Relaxed crystal structures

NaLi2CdTl2 (P4/mmm), relaxed in r2SCAN:
{"group": "P4/mmm", "cell": {"a": 3.392, "c": 11.361}, "sites": [["Na", "1a", 0, 0, 0], ["Li", "2g", 0, 0, 0.3582], ["Cd", "1d", 0.5, 0.5, 0.5], ["Tl", "2h", 0.5, 0.5, 0.2059]]}

LiCoAlSi (F-43m), relaxed in r2SCAN:
{"group": "F-43m", "cell": {"a": 5.655}, "sites": [["Co", "4a", 0, 0, 0], ["Li", "4b", 0.5, 0.5, 0.5], ["Al", "4c", 0.25, 0.25, 0.25], ["Si", "4d", 0.75, 0.75, 0.75]]}

LiCoAl2 (Fm-3m), relaxed in PBEsol:
{"group": "Fm-3m", "cell": {"a": 5.805}, "sites": [["Co", "4a", 0, 0, 0], ["Li", "4b", 0.5, 0.5, 0.5], ["Al", "8c", 0.25, 0.25, 0.25]]}

LiNi2Al (Fm-3m), relaxed in PBEsol:
{"group": "Fm-3m", "cell": {"a": 5.616}, "sites": [["Al", "4a", 0, 0, 0], ["Li", "4b", 0.5, 0.5, 0.5], ["Ni", "8c", 0.25, 0.25, 0.25]]}
